Relaxed structures from a DFT study of F on O's site in amorphous In-Ga-Zn oxide (In:Ga:Zn = 1:1:4)

They can include metastable forms and reference structures, such as a clean host or a free molecule. Learned potentials proposed many of the starting structures, and made any amorphous part.

A periodic cell (FGa12In12O83Zn48, charge +1), relaxed in r2SCAN:
156
Lattice="12.5053 0 0 0 12.5053 0 0 0 12.5053" pbc="T T T"
O 0.524 7.77 0.054
O 1.259 1.912 0.289
Zn 11.151 7.339 0.364
O 9.96 5.693 0.545
Ga 3.704 5.17 0.637
In 7.839 5.444 0.592
Zn 3.621 8.445 0.582
O 5.156 10.931 0.621
Zn 1.182 9.465 0.722
O 10.537 12.199 0.732
O 5.525 8.029 0.761
Zn 6.659 9.692 0.772
O 6.02 2.755 1.122
O 1.797 5.269 1.065
Ga 7.477 1.655 1.201
O 0.568 11.193 1.185
In 10.841 1.797 1.254
Zn 1.225 3.477 1.455
Zn 1.459 0.399 1.599
O 8.959 2.644 1.681
O 11.805 3.554 2.145
Zn 1.13 6.816 2.128
O 2.372 8.392 2.067
O 3.277 0.613 2.165
Zn 10.701 5.12 2.298
O 11.668 6.835 2.3
In 5.068 12.11 2.266
O 4.297 5.231 2.426
O 7.076 5.848 2.442
Zn 5.908 4.076 2.526
Zn 5.475 6.974 2.451
O 6.985 9.748 2.634
O 6.984 0.546 2.66
O 12.308 0.889 2.693
In 11.49 11.423 2.722
O 1.881 3.22 3.4
O 11.988 9.434 3.365
Ga 10.938 7.967 3.531
O 9.568 11.182 3.545
Zn 8.798 3.225 3.588
O 9.127 8.02 3.622
Ga 8.453 9.747 3.706
Zn 2.948 1.605 3.811
Zn 8.646 0.302 3.947
Zn 2.972 4.811 3.91
O 9.591 4.979 3.914
Zn 2.898 8.137 3.915
In 12.355 2.761 3.986
O 6.916 3.337 3.996
Zn 8.132 6.28 4.022
O 9.945 1.749 4.123
O 4.86 7.881 4.074
O 1.749 6.424 4.167
Zn 5.746 9.585 4.15
O 5.099 11.409 4.234
Zn 6.221 1.518 4.271
O 4.526 2.213 4.732
Zn 0.591 9.676 4.94
F 11.344 6.933 5.043
O 2.439 0.295 5.25
O 2.524 9.572 5.208
O 7.449 9.922 5.312
Zn 3.537 11.237 5.348
O 12.23 11.383 5.305
Zn 5.777 4.039 5.449
O 12.173 4.478 5.5
O 4.082 5.121 5.544
O 6.836 5.845 5.485
O 7.459 0.668 5.576
Ga 0.595 6.186 5.628
O 12.327 1.791 5.793
Zn 10.221 4.843 5.784
Zn 5.078 6.859 5.768
Ga 0.787 0.213 6.022
Zn 10.368 1.62 5.996
O 0.654 8.071 6.284
O 10.022 9.252 6.303
Zn 4.054 1.87 6.541
In 6.514 11.589 6.519
Zn 10.738 11.079 6.589
O 9.419 3.214 6.749
Ga 8.317 9.095 6.837
O 4.753 10.577 6.914
O 2.321 2.87 7.024
O 9.474 6.143 7.038
O 5.938 2.904 7.055
Zn 0.372 3.289 7.093
Zn 3.023 4.655 7.1
Ga 7.645 6.087 7.137
O 9.919 0.2 7.228
In 2.446 8.736 7.225
O 1.229 5.572 7.331
O 4.28 7.739 7.347
O 7.085 7.838 7.309
Zn 11.553 8.537 7.272
In 7.791 1.919 7.41
O 0.83 0.259 7.844
O 7.46 10.298 7.982
O 3.966 0.778 8.134
O 11.639 10.312 8.21
O 6.808 0.315 8.43
Zn 2.157 1.491 8.456
In 5.717 9.064 8.492
Zn 3.805 11.409 8.461
Zn 10.081 3.654 8.587
O 7.039 5.165 8.571
O 2.257 10.278 8.62
O 11.828 2.743 8.733
Zn 5.61 3.876 8.715
Zn 10.005 6.754 8.83
O 3.911 4.843 8.87
O 11.811 7.456 8.914
Ga 0.782 6.362 8.965
In 10.688 0.695 9.109
Zn 3.936 6.742 9.113
Zn 0.597 11.332 9.085
O 9.01 2.052 9.238
O 2.149 7.619 9.214
Zn 8.017 11.576 9.296
O 9.159 8.427 9.435
Zn 5.263 0.905 9.633
O 9.919 5.114 9.826
O 5.036 10.626 9.828
O 5.346 7.656 10.01
In 10.917 9.53 10.036
O 2.134 2.36 10.136
O 6.011 2.627 10.172
Zn 7.949 5.384 10.18
O 9.681 11.529 10.18
Zn 2.786 4.172 10.28
Zn 1.908 9.221 10.341
O 1.053 5.176 10.364
O 12.247 0.368 10.454
Zn 7.909 2.189 10.805
In 0.197 2.427 10.763
O 0.239 10.223 10.808
O 4.093 0.351 11.159
Ga 8.554 8.502 11.211
O 7.601 6.937 11.519
Ga 4.311 11.06 11.492
O 8.104 4.015 11.592
Zn 10.142 4.351 11.619
Ga 5.569 6.997 11.679
Zn 1.512 6.337 11.833
O 7.793 10.071 11.797
Zn 3.002 1.712 11.895
O 11.035 2.729 11.879
Zn 5.575 3.391 11.865
O 10.252 8.706 11.921
O 2.919 9.821 11.879
O 3.588 3.659 12.041
O 3.512 6.697 12.016
Zn 12.091 11.707 12.015
O 7.833 0.787 12.133
Zn 8.969 11.689 12.088
O 5.701 5.307 12.446

A periodic cell (FGa12In12O83Zn48, charge +1), relaxed in HSE06:
156
Lattice="12.5053 0 0 0 12.5053 0 0 0 12.5053" pbc="T T T"
O 0.522 7.765 0.068
O 1.253 1.906 0.287
Zn 11.147 7.347 0.375
Ga 3.701 5.171 0.631
In 7.841 5.472 0.584
O 9.955 5.697 0.56
Zn 3.613 8.439 0.566
O 5.166 10.954 0.603
Zn 1.189 9.467 0.722
O 10.538 12.207 0.727
O 5.515 8.033 0.75
Zn 6.649 9.698 0.776
O 6.029 2.752 1.115
O 1.799 5.263 1.062
Ga 7.475 1.647 1.204
O 0.554 11.192 1.176
In 10.844 1.799 1.263
Zn 1.216 3.473 1.458
Zn 1.441 0.399 1.599
O 8.965 2.606 1.693
Zn 1.131 6.819 2.12
O 2.374 8.396 2.061
O 3.262 0.628 2.155
O 11.801 3.548 2.172
In 5.036 12.129 2.236
Zn 10.705 5.125 2.311
O 11.667 6.845 2.31
O 4.3 5.231 2.411
O 7.085 5.848 2.43
Zn 5.484 6.975 2.441
Zn 5.916 4.078 2.509
O 7.011 9.678 2.629
O 6.954 0.541 2.652
O 12.283 0.88 2.692
In 11.465 11.42 2.678
O 1.88 3.216 3.403
O 11.973 9.456 3.369
Ga 10.949 7.976 3.54
O 9.557 11.172 3.51
Zn 8.796 3.21 3.592
O 9.145 8.015 3.65
Ga 8.46 9.732 3.708
Zn 2.954 1.601 3.818
Zn 8.628 0.282 3.944
Zn 2.979 4.817 3.903
O 9.591 4.962 3.922
Zn 2.906 8.141 3.906
In 12.374 2.763 3.993
O 6.907 3.337 3.989
Zn 8.137 6.267 4.02
O 9.914 1.724 4.141
O 4.864 7.877 4.068
Zn 5.756 9.588 4.13
O 1.752 6.424 4.167
O 5.057 11.379 4.158
Zn 6.224 1.516 4.273
O 4.529 2.195 4.745
Zn 0.592 9.695 4.939
F 11.359 6.936 5.044
O 2.429 0.289 5.245
O 2.523 9.566 5.206
O 7.455 9.94 5.31
Zn 3.537 11.234 5.318
O 12.237 11.381 5.348
Zn 5.79 4.034 5.457
O 12.18 4.479 5.513
O 4.089 5.113 5.542
O 6.846 5.843 5.498
O 7.443 0.652 5.588
Ga 0.603 6.191 5.627
O 12.327 1.79 5.782
Zn 10.222 4.83 5.791
Zn 5.08 6.853 5.757
Ga 0.791 0.217 6.031
Zn 10.369 1.617 6
O 0.659 8.08 6.283
O 10.014 9.256 6.32
Zn 4.053 1.878 6.552
Zn 10.742 11.078 6.607
In 6.53 11.588 6.552
O 9.41 3.2 6.763
Ga 8.308 9.1 6.826
O 4.768 10.599 6.889
O 2.319 2.875 7.038
O 5.959 2.906 7.067
Zn 0.369 3.272 7.096
Zn 3.022 4.659 7.101
Ga 7.652 6.092 7.144
O 9.477 6.127 7.052
O 9.921 0.201 7.24
In 2.446 8.738 7.213
O 1.249 5.599 7.321
O 4.282 7.759 7.339
O 7.091 7.84 7.305
Zn 11.557 8.541 7.275
In 7.793 1.908 7.415
O 0.845 0.267 7.847
O 7.451 10.281 7.991
O 3.973 0.779 8.141
O 11.626 10.304 8.227
O 6.821 0.309 8.436
Zn 3.818 11.403 8.442
Zn 2.17 1.494 8.466
In 5.716 9.05 8.487
Zn 10.075 3.641 8.601
O 7.038 5.192 8.583
O 2.259 10.283 8.591
O 11.82 2.735 8.741
Zn 5.621 3.892 8.717
Zn 10.022 6.743 8.838
O 3.913 4.848 8.87
O 11.819 7.451 8.906
Ga 0.799 6.381 8.952
In 10.657 0.687 9.118
Zn 3.936 6.749 9.104
Zn 0.589 11.327 9.062
O 9.001 2.042 9.246
O 2.158 7.638 9.199
Zn 7.998 11.547 9.318
O 9.178 8.416 9.458
Zn 5.263 0.922 9.634
O 9.912 5.107 9.837
O 5.031 10.609 9.817
O 5.349 7.654 10.007
In 10.918 9.527 10.042
O 2.109 2.369 10.144
O 6.014 2.638 10.175
Zn 7.953 5.386 10.191
O 9.674 11.521 10.184
Zn 2.774 4.175 10.274
O 1.066 5.207 10.349
Zn 1.92 9.248 10.32
O 12.213 0.366 10.444
Zn 7.903 2.198 10.814
In 0.179 2.399 10.759
O 0.236 10.221 10.796
O 4.083 0.348 11.15
Ga 8.565 8.508 11.222
O 7.604 6.951 11.526
Ga 4.316 11.062 11.479
O 8.104 4.024 11.613
Zn 10.138 4.353 11.634
Ga 5.569 7.003 11.676
Zn 1.511 6.338 11.838
O 7.797 10.068 11.804
Zn 2.995 1.722 11.889
O 11.064 2.749 11.91
Zn 5.579 3.408 11.87
O 10.258 8.719 11.93
O 2.926 9.828 11.87
O 3.594 3.666 12.034
O 3.514 6.691 12.013
Zn 12.084 11.7 12.003
O 7.83 0.789 12.135
Zn 8.964 11.694 12.092
O 5.709 5.32 12.443

A periodic cell (FGa12In12O83Zn48, charge -1), relaxed in r2SCAN:
156
Lattice="12.5053 0 0 0 12.5053 0 0 0 12.5053" pbc="T T T"
O 1.244 1.974 0.26
O 10.526 12.302 0.542
In 7.835 5.561 0.61
O 9.927 5.827 0.625
Zn 11.198 7.688 0.553
Zn 3.458 8.47 0.584
O 5.254 11.012 0.576
Ga 3.714 5.166 0.656
O 5.414 8.069 0.792
Zn 6.656 9.675 0.788
In 10.867 1.882 1.138
O 6.037 2.768 1.13
O 1.802 5.254 1.083
Zn 0.845 9.364 1.142
O 0.669 11.287 1.052
Ga 7.478 1.639 1.184
Zn 1.213 3.468 1.496
Zn 1.454 0.457 1.572
O 8.97 2.585 1.686
O 11.411 9.374 1.901
O 11.791 3.597 2.146
O 2.276 8.316 2.134
O 3.265 0.68 2.154
In 5.029 12.156 2.222
Zn 10.739 5.233 2.339
O 11.821 6.838 2.335
Zn 1.219 6.606 2.37
In 11.342 11.42 2.355
Zn 5.948 4.118 2.518
O 4.292 5.214 2.454
O 7.077 5.914 2.479
Zn 5.456 7.009 2.478
O 6.978 0.53 2.641
O 12.225 0.885 2.595
O 7.095 9.534 2.624
O 1.854 3.184 3.424
Ga 11.299 8.264 3.504
O 9.583 11.203 3.518
Zn 8.815 3.234 3.563
O 9.388 8.03 3.653
Ga 8.574 9.675 3.698
Zn 2.917 1.577 3.853
O 9.587 4.966 3.899
Zn 8.688 0.312 3.964
In 12.272 2.687 3.963
O 6.928 3.337 3.983
Zn 3.029 4.704 3.989
Zn 8.263 6.404 3.988
Zn 2.852 8.127 4.006
O 4.819 7.898 4.103
Zn 5.819 9.562 4.101
O 5.056 11.34 4.14
Zn 6.222 1.528 4.225
O 9.962 1.782 4.166
O 1.815 6.307 4.282
O 4.528 2.2 4.719
Zn 0.431 9.46 4.853
F 11.336 6.734 5.187
O 2.462 0.247 5.254
O 2.41 9.547 5.257
O 7.481 9.927 5.272
Zn 3.512 11.144 5.296
O 12.274 11.253 5.329
Zn 5.84 4.073 5.447
O 6.864 5.877 5.436
O 7.457 0.678 5.543
O 12.176 4.352 5.484
O 4.128 5.105 5.605
Ga 0.559 6.092 5.683
O 12.357 1.693 5.769
Zn 10.24 4.88 5.758
Zn 5.084 6.887 5.799
Ga 0.8 0.107 6.002
Zn 10.401 1.622 6.035
O 9.965 9.232 6.327
O 0.686 7.906 6.396
Zn 4.087 1.866 6.54
In 6.512 11.589 6.466
Zn 10.756 11.034 6.556
O 9.419 3.217 6.744
Ga 8.273 9.083 6.854
O 4.752 10.594 6.865
O 2.36 2.842 7.003
O 5.95 2.929 7.049
Zn 0.399 3.243 7.052
Zn 3.017 4.644 7.136
Ga 7.609 6.099 7.116
O 9.429 6.116 7.055
O 9.938 0.168 7.221
Zn 11.5 8.412 7.165
O 6.99 7.844 7.255
In 2.372 8.726 7.297
In 7.801 1.937 7.388
O 1.163 5.422 7.404
O 4.227 7.747 7.378
O 0.842 0.226 7.838
O 7.41 10.312 7.947
O 3.984 0.788 8.141
O 11.688 10.209 8.112
O 6.811 0.348 8.377
Zn 2.158 1.473 8.449
Zn 3.814 11.414 8.436
In 5.665 9.084 8.483
Zn 10.069 3.684 8.581
O 6.988 5.207 8.569
O 11.818 2.78 8.675
Zn 5.588 3.886 8.713
O 2.334 10.246 8.675
Zn 9.933 6.769 8.834
O 3.902 4.872 8.9
O 11.75 7.406 8.894
Ga 0.719 6.31 8.998
Zn 0.654 11.225 8.974
In 10.719 0.708 9.085
O 9.021 2.061 9.23
Zn 3.865 6.782 9.162
Zn 8.012 11.604 9.219
O 2.06 7.577 9.292
O 9.041 8.457 9.305
Zn 5.288 0.905 9.639
O 9.86 5.132 9.828
O 5.153 10.728 9.787
In 10.89 9.511 9.917
O 5.292 7.701 10.033
O 2.141 2.394 10.105
O 9.672 11.519 10.095
O 6.026 2.651 10.171
Zn 7.888 5.389 10.189
Zn 2.792 4.203 10.315
O 0.987 5.116 10.429
O 12.226 0.536 10.463
Zn 1.684 9.063 10.634
In 0.19 2.59 10.701
O 0.17 10.323 10.675
Zn 7.946 2.259 10.806
Ga 8.513 8.509 11.117
O 4.101 0.368 11.156
Ga 4.354 11.059 11.449
O 7.53 6.979 11.498
O 8.086 4.074 11.636
Zn 10.148 4.552 11.673
Ga 5.486 7.044 11.71
O 10.249 8.57 11.685
O 11.047 2.919 11.842
O 3.04 9.812 11.796
O 7.812 10.059 11.813
Zn 2.975 1.717 11.859
Zn 5.606 3.421 11.875
Zn 1.424 6.318 11.913
Zn 12.197 11.769 11.907
O 3.61 3.66 12.049
O 3.472 6.676 12.029
Zn 8.944 11.706 11.987
O 7.816 0.814 12.087
O 0.602 7.975 12.251
O 5.686 5.346 12.483

A periodic cell (FGa12In12O83Zn48, charge -1), relaxed in HSE06:
156
Lattice="12.5053 0 0 0 12.5053 0 0 0 12.5053" pbc="T T T"
O 1.249 1.967 0.265
O 10.524 12.316 0.538
Ga 3.71 5.168 0.65
In 7.836 5.577 0.603
O 9.918 5.825 0.632
Zn 11.202 7.7 0.556
Zn 3.453 8.472 0.573
O 5.255 11.024 0.556
O 5.407 8.073 0.787
Zn 6.647 9.682 0.79
O 0.655 11.291 1.046
O 6.045 2.77 1.122
O 1.802 5.254 1.084
Ga 7.473 1.634 1.185
In 10.867 1.886 1.151
Zn 0.838 9.369 1.162
Zn 1.204 3.467 1.496
Zn 1.44 0.457 1.572
O 8.972 2.553 1.696
O 11.407 9.385 1.903
O 2.278 8.323 2.132
O 3.256 0.673 2.153
O 11.788 3.592 2.171
In 5.009 12.154 2.196
Zn 10.742 5.237 2.343
O 11.819 6.846 2.337
In 11.323 11.425 2.325
O 4.293 5.21 2.442
Zn 1.218 6.613 2.37
Zn 5.954 4.118 2.505
O 7.083 5.91 2.465
Zn 5.461 7.002 2.467
O 6.946 0.529 2.632
O 12.205 0.881 2.594
O 7.11 9.508 2.619
O 1.853 3.174 3.426
Ga 11.301 8.276 3.503
O 9.577 11.201 3.493
Zn 8.814 3.227 3.567
O 9.392 8.033 3.664
Ga 8.579 9.672 3.689
Zn 2.929 1.569 3.854
O 9.586 4.96 3.902
Zn 8.681 0.303 3.963
In 12.287 2.688 3.97
O 6.92 3.337 3.978
Zn 3.03 4.706 3.981
Zn 8.266 6.395 3.981
Zn 2.865 8.129 3.996
O 4.83 7.889 4.097
Zn 5.827 9.564 4.086
O 5.013 11.306 4.073
Zn 6.226 1.527 4.227
O 9.944 1.772 4.179
O 1.815 6.305 4.281
O 4.532 2.183 4.731
Zn 0.44 9.473 4.862
F 11.344 6.728 5.218
O 2.459 0.246 5.263
O 2.423 9.537 5.255
O 7.486 9.941 5.264
Zn 3.513 11.143 5.276
O 12.289 11.256 5.359
Zn 5.85 4.068 5.456
O 12.182 4.349 5.488
O 6.871 5.874 5.45
O 7.447 0.664 5.552
O 4.129 5.094 5.604
Ga 0.567 6.097 5.685
O 12.358 1.696 5.761
Zn 10.244 4.875 5.759
Zn 5.087 6.876 5.79
Ga 0.803 0.116 6.015
Zn 10.405 1.627 6.039
O 9.963 9.234 6.335
O 0.702 7.908 6.405
Zn 4.074 1.869 6.546
In 6.534 11.587 6.492
Zn 10.761 11.031 6.563
O 9.405 3.203 6.755
Ga 8.268 9.087 6.831
O 4.775 10.611 6.838
O 2.356 2.843 7.022
O 5.967 2.93 7.06
Zn 0.396 3.243 7.055
Zn 3.017 4.644 7.141
Ga 7.616 6.101 7.125
O 9.43 6.095 7.072
O 9.946 0.169 7.225
Zn 11.507 8.412 7.164
O 7.004 7.845 7.253
In 2.386 8.723 7.284
In 7.8 1.929 7.392
O 1.173 5.435 7.399
O 4.239 7.759 7.376
O 0.84 0.232 7.847
O 7.41 10.296 7.947
O 3.985 0.787 8.146
O 11.67 10.2 8.121
O 6.82 0.342 8.378
Zn 3.839 11.404 8.416
Zn 2.164 1.468 8.46
In 5.676 9.066 8.481
Zn 10.059 3.675 8.59
O 6.985 5.231 8.581
O 2.342 10.254 8.625
O 11.811 2.782 8.682
Zn 5.597 3.903 8.714
Zn 9.949 6.761 8.841
O 3.901 4.877 8.903
O 11.757 7.403 8.887
Zn 0.657 11.197 8.938
Ga 0.735 6.328 8.986
In 10.691 0.699 9.087
O 9.013 2.051 9.235
Zn 3.867 6.789 9.161
Zn 7.99 11.577 9.237
O 2.068 7.595 9.284
O 9.053 8.447 9.33
Zn 5.283 0.924 9.636
O 9.849 5.127 9.837
O 5.156 10.705 9.775
In 10.881 9.515 9.918
O 5.301 7.696 10.033
O 2.113 2.399 10.113
O 9.66 11.513 10.096
O 6.024 2.662 10.173
Zn 7.888 5.398 10.2
Zn 2.774 4.205 10.308
O 0.998 5.147 10.417
O 12.178 0.542 10.463
Zn 1.671 9.063 10.646
In 0.169 2.565 10.695
O 0.164 10.325 10.655
Zn 7.936 2.264 10.81
O 4.092 0.362 11.144
Ga 8.525 8.512 11.132
Ga 4.355 11.059 11.432
O 7.535 6.99 11.51
O 8.083 4.08 11.649
Zn 10.142 4.55 11.678
Ga 5.485 7.05 11.713
O 10.259 8.589 11.69
Zn 2.971 1.726 11.85
O 3.044 9.817 11.785
O 7.82 10.055 11.824
O 11.086 2.946 11.883
Zn 5.605 3.437 11.878
Zn 1.427 6.32 11.916
Zn 12.192 11.763 11.895
O 3.613 3.67 12.041
O 3.475 6.677 12.031
Zn 8.942 11.713 11.989
O 7.811 0.817 12.089
O 0.611 7.981 12.26
O 5.691 5.358 12.481
